Relaxed structures from a DFT study of Hf(NMe2)4 adsorbed on a free monolayer of h-BN

They can include metastable forms and reference structures, such as a clean host or a free molecule. Learned potentials proposed many of the starting structures, and made any amorphous part.

A slab (B25C8H24HfN29), relaxed in r2SCAN+rVV10 with the first atom held:
87
Lattice="12.5026 0 0 -6.2513 10.8276 0 0 0 24" pbc="T T F"
B 0 1.444 5.028
N 1.25 0.722 5.03
N 6.252 0.722 5.033
N 8.752 0.722 5.007
N 11.253 0.722 5.017
B 2.501 1.444 5.044
B 5.001 1.444 5.043
B 7.502 1.443 5.02
B 10.002 1.443 5.014
N 0 2.887 5.04
N 2.501 2.887 5.047
N 5.001 2.887 5.038
N 7.502 2.887 5.023
N 10.002 2.887 5.017
B -1.251 3.609 5.035
B 1.25 3.609 5.044
B 3.751 3.609 5.037
B 6.252 3.609 5.028
B 8.752 3.609 5.023
N -1.25 5.053 5.047
N 1.25 5.053 5.043
N 3.751 5.053 5.022
N 6.252 5.053 5.019
N 8.752 5.053 5.031
B -2.501 5.775 5.043
B 0 5.775 5.048
B 2.5 5.775 5.027
B 5.001 5.775 5.012
B 7.502 5.775 5.023
N -2.501 7.218 5.049
N 0 7.218 5.05
N 2.501 7.218 5.019
N 5.001 7.218 5
N 7.501 7.218 5.02
B -3.751 7.94 5.038
B 1.251 7.94 5.035
B 3.751 7.941 5.012
B 6.25 7.94 5.014
N -3.751 9.384 5.043
N 1.251 9.384 5.031
N 3.751 9.384 5.006
N 6.251 9.384 5.018
B -5.001 10.105 5.029
B 0.001 10.105 5.039
B 2.502 10.106 5.019
B 4.999 10.105 5.012
N 3.751 0.722 5.051
B -1.25 7.94 5.052
N -1.25 9.384 5.052
B -2.5 10.106 5.05
H 9.008 1.964 7.525
H 3.631 6.527 7.543
H 6.067 6.766 7.527
H 6.016 10.806 7.519
H 7.479 0.018 7.597
H -4.81 10.63 8.047
H 0.625 1.377 8.172
C 0.484 0.291 8.292
C 9.414 1.65 8.497
H 10.464 1.953 8.534
C 3.629 7.028 8.522
C 6.003 7.286 8.493
H 6.828 8.001 8.546
H 2.666 7.539 8.623
C 1.649 10.63 8.59
N 9.281 0.222 8.7
N 4.731 7.958 8.656
H 1.55 9.552 8.757
H 7.26 0.31 9.33
H 8.873 2.223 9.267
H 3.667 6.238 9.289
H 6.165 6.524 9.273
Hf 4.468 9.816 9.48
N 6.251 10.764 9.61
H -4.362 10.665 10.547
C 0.906 0.317 10.665
H 1.077 1.403 10.681
N 3.819 9.416 11.36
H 4.776 7.55 11.483
H 0.498 0.022 11.633
H 8.956 0.356 11.561
C 4.128 8.197 12.08
C 2.939 10.277 12.124
H 3.217 7.628 12.324
H 1.989 9.774 12.364
H 4.642 8.407 13.03
H 3.395 10.579 13.078

A slab (B25C8H24HfN29), relaxed in r2SCAN+rVV10 with the first atom held:
87
Lattice="12.5026 0 0 -6.2513 10.8276 0 0 0 24" pbc="T T F"
B 0 1.444 5.028
N 1.25 0.721 5.03
N 3.751 0.721 5.013
N 6.252 0.721 4.98
N 8.752 0.721 4.986
N 11.252 0.721 5.025
B 2.501 1.443 5.013
B 5.002 1.443 4.99
B 7.501 1.443 4.976
B 10.002 1.443 5.005
N 0 2.887 5.019
N 2.501 2.887 4.991
N 5.001 2.886 4.977
N 7.502 2.886 4.972
N 10.002 2.887 5.001
B -1.25 3.61 5.009
B 1.25 3.61 4.995
B 3.751 3.609 4.976
B 6.251 3.608 4.97
B 8.752 3.609 4.976
N -1.25 5.052 5.006
N 1.25 5.052 4.98
N 3.751 5.052 4.967
N 6.252 5.052 4.969
N 8.752 5.052 4.959
B -2.5 5.775 4.982
B 0.001 5.774 5.017
B 2.499 5.773 4.984
B 5.001 5.773 4.977
B 7.502 5.773 4.968
N -2.5 7.218 4.984
N 0.001 7.217 5.031
N 2.501 7.217 5.008
N 5.001 7.217 4.998
N 7.502 7.217 4.986
B -3.749 7.939 4.993
B -1.25 7.938 5.026
B 1.25 7.94 5.019
B 3.75 7.939 5.003
B 6.252 7.939 5.002
N -3.75 9.383 5.016
N -1.25 9.383 5.027
N 1.251 9.383 4.986
N 3.751 9.383 5.004
N 6.252 9.383 5.021
B -5.001 10.105 5.024
B -2.499 10.105 5.02
B 0.001 10.104 4.998
B 2.5 10.104 4.989
B 5.001 10.105 5.018
H -3.562 6.452 7.428
H 1.386 10.656 7.445
H 2.27 4.26 7.496
H 2.769 5.939 7.718
H -2.317 5.272 7.854
H -3.133 8.879 7.946
H 3.147 8.921 7.907
H -0.278 10.311 7.926
C 2.269 5.099 8.206
C -2.845 6.161 8.207
C 0.763 10.241 8.249
H 0.041 3.539 8.394
N -1.919 7.228 8.5
N 1.121 8.873 8.544
N 0.928 5.454 8.604
C -2.608 8.463 8.82
C 2.542 8.739 8.808
H 7.147 0.066 9.126
H 2.885 4.788 9.066
H 9.063 5.879 9.092
Hf 0.034 7.233 9.055
C 0.228 4.31 9.158
H 2.784 7.728 9.161
H -1.902 9.227 9.17
H -0.749 4.602 9.563
H -3.349 8.323 9.622
H 2.883 9.441 9.585
H 0.79 3.84 9.979
N -0.129 7.321 11.093
H -1.934 6.244 11.152
H 1.622 8.433 11.426
C -1.196 6.68 11.831
C 0.824 7.94 11.986
H -0.823 5.874 12.483
H -1.727 7.396 12.478
H 0.348 8.704 12.62
H 1.293 7.208 12.662

A slab (B25C8H24HfN29), relaxed in r2SCAN+rVV10 with the first atom held:
87
Lattice="12.5026 0 0 -6.2513 10.8276 0 0 0 24" pbc="T T F"
B 0 1.444 5.028
N 1.25 0.722 5.033
N 3.751 0.722 5.028
N 6.251 0.722 5.042
N 11.252 0.722 5.043
B 2.501 1.444 5.035
B 5 1.444 5.044
B 10.002 1.444 5.046
N 0 2.887 5.004
N 2.499 2.887 5.03
N 10.002 2.887 5.042
B -1.25 3.609 5.023
B 1.25 3.609 5.011
B 3.75 3.609 5.04
B 6.25 3.609 5.042
B 8.751 3.609 5.044
N -1.25 5.053 5.027
N 1.25 5.053 5.014
N 3.751 5.053 5.014
N 6.251 5.053 5.021
N 8.752 5.053 5.035
B -2.501 5.775 5.03
B 0 5.775 5.022
B 2.501 5.774 5.014
B 5 5.774 5.018
B 7.501 5.775 5.026
N -2.501 7.218 5.024
N 0 7.218 5.026
N 2.5 7.218 5.015
N 5.001 7.218 5.024
N 7.501 7.218 5.023
B -3.751 7.94 5.016
B -1.251 7.94 5.024
B 1.25 7.94 5.026
B 3.75 7.94 5.026
B 6.251 7.94 5.027
N -3.751 9.384 5.004
N -1.251 9.384 5.023
N 1.25 9.384 5.036
N 3.751 9.384 5.04
N 6.251 9.384 5.032
B -5.001 10.106 5.024
B -2.501 10.106 5.016
B 0 10.106 5.034
B 2.5 10.106 5.044
B 5.001 10.106 5.041
N 8.752 0.722 5.051
B 7.501 1.444 5.05
N 5.001 2.887 5.052
N 7.501 2.887 5.051
H 3.312 6.102 7.533
H -3.666 10.298 7.546
H 4.948 0.192 7.595
H 1.203 2.828 7.551
H 5.456 4.848 7.671
H -0.147 3.887 7.976
H -0.332 2.12 8.058
C 0.364 2.951 8.255
C 3.04 5.711 8.524
C 4.765 0.558 8.617
H 1.954 5.59 8.552
C -3.774 10.703 8.563
H 1.44 0.198 8.685
C 5.142 4.584 8.692
N 3.391 0.971 8.805
H 5.456 1.388 8.794
N 3.705 4.457 8.805
H 5.643 3.646 8.953
H 3.312 6.489 9.256
H -3.6 9.866 9.259
H -1.208 10.572 9.306
H 5.536 5.362 9.366
Hf 2.859 2.777 9.61
N 0.847 2.962 9.619
H -0.93 2.269 10.524
H -0.77 4.03 10.459
C -0.206 3.094 10.594
N 3.503 2.728 11.536
H 0.213 3.093 11.601
H 3.41 0.638 11.713
H 3.766 4.805 11.695
C 3.682 1.514 12.307
C 3.886 3.901 12.296
H 4.726 1.39 12.632
H 4.936 3.848 12.622
H 3.059 1.515 13.213
H 3.272 4.013 13.202

A slab (B25C8H24HfN29), relaxed in r2SCAN+rVV10 with the first atom held:
87
Lattice="12.5026 0 0 -6.2513 10.8276 0 0 0 24" pbc="T T F"
B 0 1.444 5.028
N -1.249 9.385 4.947
N 1.251 0.723 5.018
N 3.752 0.723 4.993
N 6.253 0.723 4.978
N 8.753 0.722 5.002
N 11.253 0.722 5.023
B 2.502 1.444 5.011
B 5.002 1.444 4.986
B 7.503 1.444 4.987
B 10.003 1.444 5.018
N 0.001 2.888 5.03
N 2.502 2.888 5.014
N 5.003 2.889 4.988
N 7.503 2.888 4.981
N 10.003 2.888 5.021
B -1.249 3.61 5.02
B 1.251 3.61 5.017
B 3.752 3.61 4.996
B 6.253 3.611 4.979
B 8.753 3.611 5.005
N -1.249 5.053 5.001
N 1.251 5.053 5.003
N 3.752 5.054 4.987
N 6.253 5.054 4.977
N 8.753 5.054 5.011
B -2.5 5.776 5
B 0.001 5.775 4.99
B 2.502 5.775 4.994
B 5.003 5.776 4.983
B 7.503 5.776 5.003
N -2.499 7.219 4.978
N 0.001 7.219 4.97
N 2.502 7.219 4.99
N 5.002 7.219 4.986
N 7.503 7.22 4.995
B -3.749 7.94 4.992
B -1.249 7.941 4.961
B 1.251 7.941 4.98
B 3.752 7.94 4.992
B 6.253 7.941 4.982
N -3.749 9.385 4.992
N 1.251 9.384 4.979
N 3.752 9.384 5
N 6.252 9.385 4.978
B -5 10.106 4.996
B -2.499 10.107 4.977
B 0.001 10.107 4.966
B 2.502 10.106 4.996
B 5.002 10.106 5.001
H 5.206 5.008 7.504
H -1.278 6.505 7.487
H 7.037 8.457 7.51
H -1.8 8.921 7.498
H 7.33 3.717 7.589
H 5.457 9.089 7.983
H -5.607 10.133 8.044
C 6.53 9.111 8.236
C 5.454 5.436 8.486
H 5.038 6.445 8.527
C -1.697 6.457 8.502
C -2.214 8.79 8.508
C 7.46 4.137 8.597
H -2.09 5.446 8.644
H -3.003 9.534 8.645
N 6.883 5.459 8.715
N -2.728 7.451 8.709
H 8.535 4.155 8.805
H 4.931 4.825 9.239
H -0.859 6.588 9.205
H -1.404 9.025 9.217
H 7.002 3.428 9.306
Hf 7.949 7.011 9.52
N 6.794 8.668 9.588
H 5.078 9.521 10.475
H -5.977 10.536 10.537
C 6.171 9.495 10.591
N 8.361 6.419 11.417
H 6.655 5.208 11.594
H -2.334 7.476 11.566
H 6.398 9.112 11.586
C 7.534 5.502 12.173
C -2.956 6.801 12.158
H 8.083 4.586 12.44
H -2.345 5.926 12.424
H 7.183 5.953 13.113
H -3.213 7.313 13.097

A slab (B25C8H24HfN29), relaxed in r2SCAN+rVV10 with the first atom held:
87
Lattice="12.5026 0 0 -6.2513 10.8276 0 0 0 24" pbc="T T F"
B 0 1.444 5.028
N 3.733 0.711 4.704
N 6.237 0.711 4.709
B 4.985 1.433 4.71
N 4.985 2.876 4.746
B -2.516 10.094 4.744
B -0.015 10.094 4.74
N 1.229 0.712 4.791
N 8.742 0.713 4.791
B 2.48 1.433 4.752
B 7.49 1.434 4.758
N 2.481 2.875 4.813
N 7.488 2.875 4.816
B 3.732 3.597 4.794
B 6.238 3.597 4.796
B 1.232 7.926 4.841
N -3.768 9.373 4.8
N -1.266 9.373 4.764
N 1.237 9.373 4.782
B -5.019 10.098 4.83
B 2.489 10.099 4.806
N 3.734 5.04 4.851
N 6.237 5.04 4.854
B 2.478 5.759 4.898
B 4.986 5.761 4.861
B 7.493 5.758 4.901
N -2.514 7.206 4.896
N -0.017 7.206 4.891
N 2.485 7.207 4.872
N 4.986 7.206 4.893
N 7.487 7.206 4.888
B -3.763 7.926 4.857
B -1.266 7.927 4.85
B 3.735 7.929 4.871
B 6.237 7.927 4.892
N 3.738 9.376 4.875
N 6.235 9.374 4.915
B 9.971 1.444 5.028
B 1.228 3.589 4.992
B 8.743 3.589 4.983
N 1.234 5.039 4.993
N 8.738 5.039 4.986
B -2.501 5.758 5.031
B -0.03 5.758 5.033
B 4.986 10.094 4.975
N 11.238 0.712 5.146
N 0.009 2.86 5.204
N 9.963 2.861 5.187
N -1.266 5.057 5.215
B -1.27 3.593 5.612
H 7.588 0.438 7.244
H 2.464 0.096 7.297
H 1.924 1.775 7.315
N -1.288 3.505 7.31
H 9.125 3.829 7.471
H 2.44 9.196 7.475
H 0.818 3.611 7.585
H -0.008 5.172 7.592
H -2.391 5.281 7.652
H 8.318 1.925 7.841
N 9.569 0.227 7.946
C 1.883 0.835 7.866
C -0.088 4.125 7.907
C 10.056 4.212 7.886
H 4.145 9.114 7.891
C 8.26 0.845 8.011
Hf 11.253 1.366 7.978
N 0.52 0.4 8.065
C 3.209 9.62 8.135
H 7.068 9.128 8.172
H 2.399 0.979 8.829
C 6.727 9.971 8.791
H 7.776 0.684 8.987
H -0.147 4.095 8.997
H 10.041 4.096 8.972
H 5.712 9.745 9.132
H 2.933 9.362 9.169
H -5.143 10.012 9.69
N 11.229 1.852 9.959
H 0.818 1.925 10.183
H 9.133 1.909 10.177
C -0.091 2.028 10.777
C 10.04 1.996 10.774
H -0.072 3.022 11.252
H 10.014 2.974 11.279
H 9.996 1.229 11.563
H -0.051 1.288 11.591

The free adsorbate (C8H24HfN4), relaxed in r2SCAN+rVV10:
37
C8H24HfN4
Hf 0.014 0.028 -0.048
C -2.596 -0.776 -1.686
N -1.857 0.119 -0.827
C -2.656 1.248 -0.394
H -3.49 -1.176 -1.182
H -2.942 -0.27 -2.599
H -1.97 -1.619 -1.982
H -2.99 1.865 -1.242
H -2.08 1.899 0.276
H -3.554 0.93 0.157
C 1.741 -1.928 -1.716
N 0.826 -1.753 -0.609
C 0.63 -2.985 0.125
H 1.364 -2.664 -2.442
H 1.89 -0.984 -2.247
H 2.727 -2.285 -1.379
H -0.05 -2.832 0.967
H 1.576 -3.375 0.532
H 0.201 -3.772 -0.513
C 0.859 2.706 -1.564
N 1.155 1.552 -0.749
C 2.553 1.483 -0.374
H -0.2 2.72 -1.831
H 1.441 2.704 -2.498
H 1.09 3.646 -1.041
H 2.753 0.583 0.223
H 3.213 1.437 -1.254
H 2.865 2.349 0.228
C 0.679 0.845 2.912
N -0.158 0.114 1.988
C -1.219 -0.593 2.673
H 1.466 1.385 2.38
H 0.102 1.584 3.488
H 1.165 0.177 3.64
H -1.87 -1.105 1.958
H -0.827 -1.349 3.37
H -1.852 0.091 3.26
